Relaxed structures: amorphous Si50La30Hf20 oxide

A learned potential made each cell by melting and quenching, and DFT then relaxed it at 0 K.

A cell of the glass, with its volume free (Hf7La10O63Si17), relaxed in r2SCAN+rVV10:
97
Lattice="11.0535 0 0 0 11.0535 0 0 0 11.0535" pbc="T T T"
Si 8.095 8.247 0.024
Hf 1.866 1.296 0.337
Hf 5.92 1.83 0.288
O 5.039 3.815 0.261
O 8.043 6.662 0.339
O 4.799 9.003 0.346
Hf 6.457 5.48 0.36
O 6.332 11.017 0.482
O 0.448 5.488 0.68
Si 3.55 4.115 0.861
O 7.692 2.64 0.953
La 0.352 8.219 0.957
Hf 9.545 1.83 1.088
Hf 3.887 7.346 1.139
Si 5.935 9.701 1.276
O 0.425 2.198 1.449
O 7.363 8.885 1.391
O 2.91 2.798 1.515
O 3.332 5.406 1.779
O 5.659 6.885 1.854
O 2.497 0.205 1.962
O 6.943 4.801 2.212
O 5.715 1.926 2.29
O 2.706 8.571 2.29
O 9.106 0.557 2.562
O 9.652 7.646 2.567
La 0.736 4.215 2.754
O 5.264 9.898 2.772
O 0.526 9.67 2.941
Si 2.163 9.99 2.931
Hf 7.324 3.058 3.039
O 9.416 3.336 2.956
La 7.508 6.841 3.216
La 3.837 1.655 3.657
Si 9.318 0.739 4.137
O 0.569 6.654 4.063
Hf 10.475 8.421 4.144
O 2.88 3.808 4.199
Si 5.438 9.786 4.4
O 2.644 10.527 4.368
O 5.706 3.196 4.507
O 6.978 9.211 4.494
O 8.049 1.61 4.738
O 10.67 1.338 4.772
O 7.675 4.698 4.797
O 9.362 10.24 4.803
O 5.435 6.027 4.886
O 5.29 0.163 5.098
O 4.637 8.556 5.109
O 0.605 3.915 5.195
Si 6.111 4.56 5.305
O 2.886 6.676 5.424
O 8.905 7.925 5.436
Si 1.322 7.023 5.474
Si 2.126 3.484 5.585
O 0.912 8.593 5.608
Si 8.162 9.366 5.604
Si 4.431 7.059 5.713
La 9.533 3.344 5.757
O 2.422 1.929 5.875
La 1.101 0.058 6.203
O 0.535 6.218 6.656
O 5.809 4.227 6.83
La 6.239 1.526 6.856
O 7.751 10.113 6.943
O 2.373 4.361 7.034
O 4.745 6.923 7.287
O 8.073 3.043 7.553
Si 0.993 5.047 7.65
O 10.385 1.369 7.815
O 10.939 3.881 7.881
O 4.303 2.408 8.12
O 0.409 9.836 8.267
O 2.428 0.386 8.429
O 5.048 11.03 8.356
La 4.523 4.764 8.585
Si 3.9 1.023 8.835
Si 10.728 2.532 8.884
La 5.12 8.698 8.931
O 2.876 8.919 8.928
La 9.264 10.377 8.996
O 1.212 5.774 9.053
Si 1.766 10.034 9.131
Si 7.884 3.191 9.157
O 6.939 1.896 9.503
O 7.071 4.513 9.658
O 0.937 2.289 9.836
O 9.417 3.041 9.813
O 7.338 8.77 9.753
O 4.953 6.43 10.407
O 3.862 1.293 10.473
O 2.712 4.461 10.526
Si 1.586 5.665 10.618
O 1.426 10.415 10.689
O 9.709 0.519 10.767
O 9.618 8.719 10.795
O 2.235 7.116 10.969

A cell of the glass, with its volume free (Hf7La10O63Si17), relaxed in r2SCAN+rVV10:
97
Lattice="11.2427 0 0 0 11.2427 0 0 0 11.2427" pbc="T T T"
La 2.688 2.986 0.323
O 10.593 6.954 0.368
O 7.35 8.337 0.58
Si 3.554 8.773 0.949
Hf 8.464 9.931 0.989
O 1.987 9.185 1.075
O 7.673 0.436 1.221
O 6.633 2.954 1.225
O 10.461 9.775 1.239
O 3.716 4.776 1.256
O 3.203 0.881 1.409
O 9.552 3.474 1.407
O 7.62 5.858 1.354
O 0.583 1.642 1.522
O 3.974 7.322 1.546
O 0.949 4.066 1.724
O 4.569 9.829 1.69
Hf 0.198 8.124 1.781
Si 10.968 2.991 1.943
Si 6.9 1.589 2.022
Si 4.213 0.047 2.347
Hf 7.909 4.161 2.351
La 6.231 7.462 2.63
O 5.602 0.817 2.702
La 2.284 5.595 2.838
O 8.057 9.368 2.95
O 10.079 7.692 3.229
O 7.618 2.185 3.374
O 1.383 7.677 3.366
O 6.152 4.929 3.479
O 10.87 2.686 3.561
O 3.785 3.188 3.583
La 1.895 1.723 3.669
O 3.465 11.116 3.768
Si 8.86 8.423 3.996
O 8.946 4.662 4.114
Si 4.878 4.189 4.229
O 4.706 8.075 4.524
O 3.919 5.495 4.598
O 7.778 7.373 4.57
O 0.67 5.012 4.753
O 1.046 11.177 4.988
Hf 10.428 3.755 5.21
La 6.504 1.38 5.3
O 9.683 9.103 5.285
O 8.055 11.085 5.445
Si 4.222 6.872 5.5
La 0.329 7.113 5.535
La 2.962 9.684 5.54
O 5.574 3.612 5.58
La 7.472 5.361 5.866
O 0.398 2.272 6.032
O 2.741 7.297 6.012
O 8.605 3.021 6.177
Si 9.159 10.32 6.245
Si 0.56 0.7 6.323
O 4.885 11.074 6.351
O 5.336 6.334 6.538
O 10.342 0.104 6.855
O 10.137 5.323 7.004
O 0.796 8.951 6.982
O 1.782 0.434 7.385
O 3.356 2.618 7.553
O 8.667 9.699 7.672
Si 8.249 2.909 7.789
O 4.19 9.14 7.884
Si 4.905 10.631 7.894
O 6.995 3.918 7.955
La 4.646 4.478 8.004
O 8.006 1.363 8.159
Si 2.77 1.377 8.36
O 9.608 3.342 8.607
Si 10.015 4.933 8.634
Si 0.657 8.977 8.572
O 6.325 10.404 8.573
O 4.018 0.378 8.804
O 3.447 6.797 8.941
Si 7.557 9.421 8.869
Hf 9.514 0.31 9.072
O 7.249 7.909 9.091
Si 3.467 8.373 9.136
O 0.158 7.55 9.163
O 11.038 10.189 9.201
O 2.091 9.228 9.316
O 8.861 5.742 9.416
O 0.108 5.085 9.594
O 1.965 1.596 9.744
O 3.504 4.316 9.939
O 8.363 10.185 10.1
O 5.786 5.898 10.375
Si 0.375 6.488 10.408
O 10.225 1.044 10.611
O 4.112 8.611 10.64
Hf 7.563 6.602 10.659
Hf 3.874 6.01 10.93
O 1.79 6.524 11.218
La 0.921 11.182 11.183

A cell of the glass, with its volume free (Hf7La10O63Si17), relaxed in r2SCAN+rVV10:
97
Lattice="11.2197 0 0 0 11.2197 0 0 0 11.2197" pbc="T T T"
Si 2.965 1.823 0.154
O 1.418 8.076 0.29
O 1.358 1.618 0.396
Hf 8.299 1.094 0.495
La 5.686 3.408 0.478
O 6.688 5.569 0.66
La 2.693 6.218 0.692
O 8.062 3.001 0.964
O 9.432 6.311 0.999
O 0.222 10.422 0.982
Si 0.414 0.721 1.432
O 3.921 1.295 1.363
O 10.22 1.543 1.452
O 6.873 7.998 1.583
La 5.78 10.214 1.61
La 10.393 4.017 1.652
O 4.193 5.124 2.078
O 0.912 5.559 2.08
O 7.631 0.314 2.171
Hf 7.781 6.268 2.264
O 3.291 10.019 2.559
O 1.181 0.701 2.834
O 5.854 3.39 3.003
O 8.722 4.604 3.056
Hf 3.094 0.855 3.245
O 2.369 7.475 3.155
O 2.777 2.897 3.358
Si 5.042 4.754 3.358
Si 1.138 6.41 3.434
La 7.796 2.417 3.481
O 6.171 5.945 3.632
O 4.873 8.341 3.646
Si 3.297 8.765 3.57
O 5.249 0.289 3.755
O 0.114 3.41 3.795
O 11.008 7.206 3.781
O 8.286 7.404 4.033
Si 1.671 3.63 4.24
O 1.618 5.296 4.548
O 4.293 4.62 4.808
Si 9.766 7.422 4.825
Hf 6.264 7.603 4.917
O 6.904 9.67 5.045
O 2.836 9.221 5.081
Si 5.973 11.032 5.099
O 2.714 0.659 5.174
O 9.947 8.882 5.494
O 6.977 0.997 5.612
O 8.873 2.672 5.628
O 1.769 3.076 5.814
O 9.805 6.201 5.858
La 10.585 4.199 6.062
Si 4.847 4.681 6.309
O 5.969 5.926 6.28
Si 3.877 9.464 6.323
O 4.89 10.758 6.286
Si 2.346 1.589 6.41
O 4.818 8.14 6.35
Si 8.294 1.47 6.519
O 9.273 0.225 6.641
O 5.889 3.469 6.638
Hf 8.434 9.569 6.667
O 7.582 7.614 6.78
O 3.657 1.97 7.307
O 1.174 1.078 7.379
O 3.781 5.023 7.447
Si 6.933 6.365 7.591
La 0.59 9.94 7.555
O 3.082 9.55 7.708
O 7.713 2.138 7.913
Si 6.785 3.508 8.01
O 7.662 4.915 7.958
O 1.093 7.343 7.988
O 0.443 4.616 8.091
O 9.592 9.114 8.191
O 7.193 10.279 8.15
La 3.551 7.298 8.512
La 5.357 0.641 8.839
La 2.526 3.383 8.759
Si 0.699 6.043 8.846
O 6 6.786 8.823
O 5.818 3.274 9.262
O 2.099 5.678 9.666
Hf 8.347 9.575 9.703
O 0.854 9.966 9.69
O 10.7 6.18 9.941
O 3.437 1.173 9.971
O 8.257 7.368 10.054
O 9.122 0.006 10.305
O 6.501 9.398 10.644
Si 9.675 7.072 10.81
O 4.334 7.404 10.75
Hf 6.3 7.331 10.899
O 6.392 1.041 10.983
O 10.127 8.639 10.954
O 3.191 3.438 11.109
Si 0.477 9.282 11.08

A cell of the glass, with its volume free (Hf7La10O63Si17), relaxed in r2SCAN+rVV10:
97
Lattice="11.0099 0 0 0 11.0099 0 0 0 11.0099" pbc="T T T"
O 1.774 10.89 0.124
O 10.244 0.011 0.193
O 2.288 7.181 0.316
O 4.503 9.276 0.308
O 9.618 5.991 0.47
O 0.761 2.231 0.65
O 8.131 2.475 0.583
O 5.841 3.682 0.597
La 7.981 10.892 0.571
Si 0.575 0.549 0.964
La 7.913 7.012 1.232
Hf 4.534 1.959 1.296
Si 7.179 3.38 1.516
O 3.901 0.229 1.942
Si 1.954 7.425 1.886
Si 4.108 9.632 1.877
O 3.482 3.311 2.242
O 8.504 9.276 2.226
O 0.378 7.651 2.278
O 2.82 8.751 2.322
O 7.726 4.599 2.35
O 6.403 2.242 2.53
O 0.499 0.671 2.61
O 2.438 6.052 2.551
O 5.422 9.285 2.724
La 1.136 3.508 2.917
O 6.333 6.568 3.083
O 8.287 0.565 3.243
O 10.821 5.162 3.187
Si 10.631 6.723 3.416
La 4.293 5.217 3.495
O 9.018 6.95 3.611
Si 8.583 9.973 3.668
Si 7.235 1.656 3.855
Hf 5.964 8.106 4.24
O 7.953 2.954 4.449
Hf 7.655 5.308 4.353
O 9.982 9.982 4.504
O 6.139 0.823 4.647
Hf 0.242 0.488 4.669
O 10.793 2.454 4.76
O 2.458 4.286 4.773
O 0.273 7.306 4.824
O 7.535 9.39 4.757
O 4.378 7.197 4.901
O 2.058 10.799 4.89
O 5.915 4.415 5.078
O 9.155 5.024 5.601
O 7.004 6.91 5.628
O 4.516 10.113 5.746
Hf 9.302 3.087 6.045
Si 5.497 0.405 6.067
O 2.503 8.476 6.111
Si 2.874 10.1 6.078
Si 1.154 7.531 6.161
Si 2.324 4.595 6.332
La 8.985 7.926 6.296
O 8.561 1.205 6.396
O 4.83 1.778 6.582
O 1.551 6.015 6.649
O 0.334 0.864 6.835
Hf 5.447 3.661 6.896
O 3.803 4.826 6.984
O 1.783 3.265 7.071
O 0.172 8.376 7.101
La 4.562 7.273 7.237
O 6.513 10.833 7.187
O 7.522 3.727 7.344
O 2.715 10.773 7.512
Si 8.068 0.227 7.586
Si 0.678 2.231 7.638
O 10.36 3.164 7.815
O 8.977 9.918 7.804
O 5.986 5.577 8.103
O 8.671 6.257 8.088
Si 7.546 5.137 8.299
O 5.28 3.161 8.915
O 5.185 8.785 8.937
La 0.253 10.035 8.868
O 7.973 1.038 9.02
O 3.027 6.586 8.964
O 1.221 1.731 9.115
O 2.318 9.052 9.334
O 0.404 7.408 9.532
La 3.735 10.887 9.588
O 7.825 4.441 9.747
La 10.426 5.316 9.676
Hf 6.933 2.558 9.817
Si 1.989 7.549 9.773
La 4.158 4.951 10.141
O 1.69 4.21 10.166
Si 1.741 2.629 10.408
Si 5.604 8.356 10.44
O 3.303 2.218 10.675
O 7.104 8.875 10.806
O 5.829 1.086 10.858
O 5.518 6.794 10.874

A cell of the glass, with its volume free (Hf6La12O66Si18), relaxed in r2SCAN+rVV10:
102
Lattice="11.2538 0 0 0 11.2538 0 0 0 11.2538" pbc="T T T"
O 8.964 2.994 0.11
Si 10.196 8.93 0.123
La 1.729 10.459 0.232
O 5.947 10.639 0.435
O 4.49 7.542 0.501
O 0.397 8.409 0.71
Si 3.552 2.231 0.812
La 9.586 0.712 0.941
O 0.364 2.819 0.857
O 5.526 4.822 1.03
La 6.721 8.069 1.04
O 9.142 9.2 1.343
O 2.639 1.113 1.527
La 2.427 7.011 1.52
O 0.563 5.427 1.723
O 7.383 1.106 1.834
O 0.241 11.156 1.913
Si 6.178 0.027 1.995
O 3.829 3.184 2.114
Si 0.372 3.883 2.127
La 7.826 3.609 2.208
O 8.211 6.056 2.294
Si 4.822 4.463 2.422
O 6.434 9.853 2.731
O 4.911 0.659 2.805
O 10.132 3.573 2.755
La 10.499 7.34 2.793
O 3.947 5.705 3.133
O 1.473 3.305 3.185
O 1.331 8.096 3.23
O 6.153 7.047 3.394
O 5.839 3.962 3.544
O 9.543 0.553 3.562
Hf 2.664 1.607 3.617
Si 7.682 6.505 3.779
O 3.841 8.283 3.758
O 2.32 10.805 3.939
Hf 0.168 11.071 3.86
Si 4.648 6.936 4.015
O 8.573 7.794 4.156
O 11.116 5.627 4.455
O 8.103 2.501 4.567
Si 8.461 0.942 4.703
O 0.881 1.481 4.721
La 5.134 10.461 4.694
O 11.059 9.414 4.845
O 7.731 5.373 4.89
La 10.615 3.357 5.015
Hf 1.95 8.872 5.005
O 7.415 11.055 5.062
O 3.955 1.625 5.252
O 4.858 6.623 5.622
La 6.092 4.177 5.946
Si 0.436 6.123 5.886
O 1.698 7.107 5.893
O 3.728 4.284 6.045
O 9.523 0.898 6.131
La 8.613 9.022 6.068
O 6.24 8.763 6.24
O 3.75 8.976 6.157
O 0.996 4.625 6.49
O 10.408 6.702 6.655
Si 4.934 7.926 6.665
O 1.638 10.046 6.798
Si 3.735 1.671 6.882
Si 2.486 4.121 7
O 7.268 1.617 7.185
O 9.296 3.381 7.22
Si 8.883 1.828 7.322
O 2.358 2.472 7.289
O 3.909 0.168 7.395
O 4.96 2.471 7.724
O 8.064 7.504 7.891
O 10.07 9.205 7.898
O 6.228 5.525 8.014
Hf 3.158 9.694 8.13
O 4.415 7.883 8.218
La 0.066 10.987 8.287
Si 6.318 1.943 8.476
O 2.662 4.864 8.457
Hf 10.053 7.325 8.563
O 9.413 1.476 8.821
Si 7.396 6.339 8.779
O 0.514 6.419 8.992
O 8.788 5.472 9.149
O 6.161 0.583 9.319
O 7.068 3.123 9.273
O 1.619 9.589 9.355
Hf 9.024 3.506 9.514
Si 1.462 5.288 9.528
O 0.521 3.893 9.744
O 3.891 10.612 10.017
La 4.657 5.9 10.067
O 0.928 1.189 10.161
O 6.776 6.863 10.19
O 9.546 7.807 10.448
Si 5.149 0.198 10.526
O 10.487 10.374 10.65
Si 1.13 2.677 10.696
O 2.357 5.777 10.766
O 2.714 3.034 10.924
O 4.81 1.638 11.247

A cell of the glass, with its volume free (Hf7La10O63Si17), relaxed in r2SCAN+rVV10:
97
Lattice="11.0092 0 0 0 11.0092 0 0 0 11.0092" pbc="T T T"
Hf 5.784 2.409 0.019
O 3.311 5.666 0.055
O 7.476 3.427 0.302
O 9.014 9.86 0.274
Hf 9.254 2.517 0.429
Si 1.751 5.636 0.434
O 2.558 2.165 0.735
Si 1.617 8.665 0.814
Hf 8.325 5.503 0.922
O 3.226 8.964 0.936
O 1.311 7.053 1.112
O 0.096 2.037 1.306
La 5.175 6.841 1.252
Hf 7.533 10.504 1.311
O 1.3 4.431 1.421
O 4.932 3.425 1.476
O 6.058 9.135 1.51
Si 1.45 2.841 1.69
O 9.528 6.794 1.723
O 5.884 0.964 1.819
O 8.666 1.175 1.834
O 0.757 9.454 1.938
O 6.844 5.67 2.13
O 9.226 3.949 2.162
La 4.294 10.02 2.804
Hf 5.569 2.51 3.084
La 10.401 0.601 3.191
O 3.988 7.396 3.249
O 1.746 2.568 3.269
La 10.735 7.703 3.257
O 8.274 10.003 3.359
Si 8.721 3.635 3.66
O 1.674 6.071 3.778
O 7.281 2.972 3.902
O 4.622 1.105 4.234
O 7.829 7.588 4.264
O 4.348 3.612 4.408
O 8.815 5.11 4.419
Si 2.996 6.816 4.36
O 9.826 2.735 4.464
Si 7.43 9.168 4.468
O 5.862 9.518 4.484
O 2.543 10.691 4.507
O 10.945 9.808 4.619
Hf 2.834 1.845 4.929
La 0.523 4.49 4.993
O 6.259 5.514 5.078
Si 7.731 6.155 5.051
O 2.415 8.048 5.243
Si 4.881 4.737 5.442
Si 1.177 10.461 5.424
O 0.897 1.093 5.526
O 3.71 5.864 5.527
O 10.825 6.559 5.861
O 7.792 9.562 6.065
O 2.022 3.349 6.172
La 5.178 10.889 6.413
O 8.3 6.495 6.528
O 3.247 1.165 6.822
Si 2.486 8.428 6.824
O 5.073 3.997 6.885
O 1.394 9.678 6.85
Si 9.817 6.828 7.07
O 3.879 9.157 7.208
La 9.031 2.129 7.459
O 9.707 8.414 7.552
Si 8.21 9.04 7.554
Hf 1.492 1.948 7.689
O 10.878 0.836 7.758
O 6.809 1.3 7.79
O 7.716 3.959 7.767
O 2.267 7.23 7.861
O 0.048 3.612 8.142
Si 6.204 4.23 8.103
O 5.875 5.853 8.256
O 7.185 8.08 8.304
O 10.074 6.019 8.432
O 8.323 10.389 8.478
La 3.361 5.396 8.697
O 5.706 10.22 8.686
Si 6.928 0.192 8.967
O 2.608 3.053 9.163
Si 10.722 4.786 9.246
Si 6.369 7.064 9.244
O 5.461 3.607 9.4
O 1.848 0.704 9.497
La 3.669 9.632 9.614
O 9.412 1.602 9.744
La 10.572 10.446 9.66
O 4.953 7.608 9.815
O 1.094 5.381 9.94
O 4.294 1.12 10.237
Si 2.836 1.804 10.186
O 1.316 9.003 10.279
O 6.976 0.661 10.512
O 9.805 4.389 10.516
O 7.219 6.496 10.493
